Relaxed point defects in Cd5Li7GaGe3O16 (P1)

Each is one defect in a periodic cell, named by the atoms that it adds and removes. Nearby atoms may have rearranged, and its site needn't be the most stable one. Unless it was free, the lattice is the bulk crystal's, which may come from another functional.

One interstitial H atom (Cd20Ga4Ge12HLi28O64, charge +1), loosely relaxed in r2SCAN:
129
Lattice="6.677 0.0027 10.3589 6.7141 0.0062 -10.369 6.6721 11.1139 -0.0049" pbc="T T T"
O 13.355 9.89 -8.601
O 11.427 7.395 -8.5
O 10.036 4.835 -8.208
O 8.453 1.849 -8.138
Li 11.617 9.235 -7.853
Cd 6.499 0.865 -7.823
Li 8.343 3.786 -7.798
Ge 10.009 6.588 -7.807
O 10.01 6.712 -6.033
O 8.163 3.931 -5.857
O 11.933 9.146 -5.93
O 14.818 9.206 -5.933
O 6.598 0.582 -5.557
O 13.329 6.35 -5.627
Cd 8.392 1.854 -5.232
Ge 6.682 4.657 -5.156
Cd 10.147 4.667 -5.206
Li 8.349 7.407 -5.244
Li 11.666 7.379 -5.249
Ge 13.359 9.914 -5.238
Cd 10.058 10.016 -5.198
Li 5.037 1.846 -5.059
O 13.376 9.77 -3.465
O 6.724 4.549 -3.392
O 13.384 4.501 -3.418
O 11.524 1.932 -3.3
O 8.593 7.421 -3.299
O 11.432 7.393 -3.321
O 15.288 7.397 -3.327
O 4.91 1.893 -3.04
O 8.545 1.906 -3.031
O 10.04 4.846 -3.004
O 10.033 10.281 -2.993
O 16.704 10.289 -3.042
Cd 6.736 0.733 -2.801
Li 5.058 3.799 -2.692
Cd 13.361 6.637 -2.666
Li 11.646 9.211 -2.67
Li 15.112 9.229 -2.653
Li 8.381 9.275 -2.657
Ga 10.119 0.971 -2.613
Li 11.738 3.704 -2.626
Li 8.362 3.798 -2.614
Ge 10.011 6.597 -2.62
Cd 6.668 6.673 -2.631
Ga 3.408 0.94 -2.53
Li 5.22 1.953 -0.966
O 16.707 6.746 -0.872
O 10.225 1.019 -0.76
O 10.015 6.737 -0.845
O 11.955 9.166 -0.752
O 11.995 3.73 -0.661
O 5.301 3.811 -0.711
O 8.154 3.928 -0.661
O 14.843 3.913 -0.667
O 8.098 9.239 -0.703
O 14.811 9.239 -0.711
O 3.581 1.061 -0.627
O 6.611 0.63 -0.498
O 13.283 0.624 -0.415
O 6.652 6.397 -0.413
O 13.34 6.365 -0.444
Cd 3.419 4.692 -0.055
Li 4.968 7.403 -0.058
Li 8.349 7.411 -0.061
Li 11.685 7.396 -0.073
Li 15.04 7.417 -0.071
Cd 10.055 9.985 -0.077
Ge 13.352 9.989 -0.058
Cd 1.666 1.831 0.005
Cd 8.411 1.844 -0.023
Li 11.715 1.862 0.021
Ge 13.356 4.648 0.015
Ge 6.675 4.674 0.013
Cd 10.137 4.683 -0.027
Ge 6.645 9.97 -0.007
Cd 16.747 10.044 -0.027
H 4.477 1.617 0.9
O 13.326 9.915 1.719
O 4.669 1.848 1.845
O 6.655 4.497 1.775
O 13.375 4.516 1.781
O 11.448 1.942 1.911
O 8.568 7.385 1.873
O 11.421 7.399 1.854
O 15.266 7.41 1.875
O 9.993 10.224 2.11
O 8.467 1.888 2.188
O 10.026 4.842 2.192
O 16.688 10.304 2.157
Cd 6.578 0.864 2.481
Li 4.991 3.746 2.523
Cd 6.639 6.641 2.53
Cd 13.343 6.645 2.526
Li 8.363 9.229 2.5
Li 11.628 9.227 2.505
Li 15.073 9.275 2.519
Ga 3.239 0.841 2.65
Ga 10.057 0.977 2.623
Li 11.727 3.703 2.574
Li 8.33 3.785 2.565
Ge 10.002 6.6 2.555
O 10.007 6.744 4.33
O 11.938 9.164 4.434
O 3.515 0.966 4.45
O 10.202 1.029 4.489
O 5.284 3.698 4.487
O 8.132 3.892 4.513
O 14.795 9.242 4.475
O 11.993 3.705 4.575
O 6.568 0.62 4.706
O 13.317 6.372 4.737
Cd 10.106 4.68 5.102
Li 8.327 7.378 5.109
Li 11.674 7.396 5.115
Ge 13.333 9.98 5.143
Li 5.024 1.829 5.196
Cd 8.35 1.824 5.21
Ge 6.642 4.621 5.185
Cd 10.037 9.948 5.177
O 13.339 9.918 6.918
O 11.422 7.417 7.045
O 10.029 4.844 7.328
O 8.519 1.87 7.423
Cd 6.558 0.888 7.715
Li 8.338 3.789 7.75
Ge 10.003 6.596 7.724
Li 11.619 9.255 7.71
O 11.921 9.174 9.638

One interstitial H atom (Cd20Ga4Ge12HLi28O64, charge -1), loosely relaxed in r2SCAN:
129
Lattice="6.677 0.0027 10.3589 6.7141 0.0062 -10.369 6.6721 11.1139 -0.0049" pbc="T T T"
O 13.373 9.879 -8.627
O 11.438 7.455 -8.501
O 8.471 1.802 -7.986
O 10.08 4.918 -8.015
Cd 6.535 0.864 -7.868
Li 11.656 9.266 -7.866
Li 8.396 3.768 -7.824
Ge 10.028 6.67 -7.759
O 10.019 6.863 -5.985
O 8.157 3.947 -5.864
O 11.971 9.163 -5.938
O 14.808 9.217 -5.879
O 6.578 0.608 -5.601
O 13.335 6.374 -5.647
Cd 8.399 1.835 -5.304
Cd 10.145 4.729 -5.326
Cd 10.058 10.008 -5.296
Li 5.033 1.841 -5.191
Ge 6.673 4.654 -5.176
Li 8.326 7.433 -5.233
Li 11.7 7.424 -5.225
Ge 13.357 9.971 -5.204
O 6.687 4.531 -3.413
O 13.367 4.537 -3.434
O 13.357 9.88 -3.431
O 4.783 1.913 -3.315
O 11.519 1.926 -3.283
O 8.573 7.414 -3.302
O 11.439 7.406 -3.308
O 15.28 7.391 -3.276
O 8.503 1.881 -3.065
O 10.027 4.862 -3.088
O 10.012 10.252 -3.132
O 16.71 10.278 -3.039
Cd 6.566 0.902 -2.712
Li 5.034 3.686 -2.651
Li 11.707 3.718 -2.657
Li 8.362 3.786 -2.664
Li 11.621 9.248 -2.68
Li 8.398 9.276 -2.673
Li 15.085 9.267 -2.665
Ga 3.39 0.918 -2.631
Ga 10.089 0.97 -2.64
Cd 6.66 6.645 -2.629
Ge 10.006 6.596 -2.648
Cd 13.35 6.636 -2.616
O 9.995 6.734 -0.869
O 3.512 0.871 -0.796
O 10.199 1.022 -0.778
O 14.69 3.943 -0.846
O 16.712 6.651 -0.836
O 11.943 9.138 -0.752
O 5.365 3.714 -0.738
O 11.895 3.768 -0.676
O 8.174 3.941 -0.7
O 8.102 9.207 -0.719
O 14.805 9.206 -0.719
O 6.585 0.596 -0.464
O 13.356 0.65 -0.412
O 6.644 6.379 -0.417
O 13.286 6.397 -0.403
Cd 8.356 1.844 -0.071
Li 4.969 7.396 -0.058
Li 8.337 7.405 -0.064
Li 11.648 7.398 -0.061
Li 15.039 7.386 -0.057
Ge 13.343 9.956 -0.057
Cd 16.739 10.04 -0.073
Li 4.943 1.86 -0.002
Li 11.72 1.873 -0.039
Cd 3.374 4.606 -0.005
Ge 6.667 4.64 -0.016
Ge 13.304 4.648 -0.033
Cd 10.088 4.706 0.009
Ge 6.672 9.986 -0.031
Cd 10.047 9.971 -0.009
Cd 1.777 1.906 0.053
H 3.203 2.991 0.718
O 13.392 4.501 1.739
O 13.348 9.865 1.719
O 11.479 1.941 1.849
O 6.688 4.513 1.755
O 4.826 1.853 1.931
O 8.575 7.407 1.883
O 11.418 7.401 1.877
O 15.272 7.435 1.879
O 8.492 1.894 2.14
O 16.7 10.293 2.112
O 10.023 4.856 2.219
O 10.016 10.242 2.167
Cd 6.594 0.847 2.489
Ga 10.077 0.979 2.535
Li 5.018 3.678 2.523
Li 11.747 3.701 2.53
Cd 6.634 6.64 2.505
Cd 13.357 6.624 2.502
Li 11.642 9.235 2.528
Li 8.374 9.27 2.538
Li 15.064 9.282 2.499
Ga 3.4 0.922 2.622
Li 8.324 3.784 2.551
Ge 9.997 6.614 2.583
O 10.208 1.018 4.385
O 9.995 6.747 4.357
O 14.771 9.238 4.45
O 3.554 0.965 4.479
O 5.296 3.714 4.499
O 11.998 3.726 4.496
O 8.135 3.921 4.493
O 11.937 9.151 4.463
O 6.587 0.613 4.742
O 13.305 6.377 4.729
Cd 8.382 1.828 5.126
Cd 10.123 4.655 5.1
Li 8.319 7.396 5.143
Li 11.66 7.396 5.142
Li 5.039 1.846 5.194
Ge 6.644 4.647 5.173
Cd 10.038 9.991 5.152
Ge 13.332 9.979 5.16
O 13.336 9.899 6.934
O 11.404 7.398 7.081
O 8.498 1.867 7.307
O 10.018 4.825 7.3
Cd 6.581 0.905 7.71
Li 8.314 3.768 7.68
Li 11.617 9.251 7.702
Ge 9.991 6.554 7.751
O 11.933 9.189 9.63
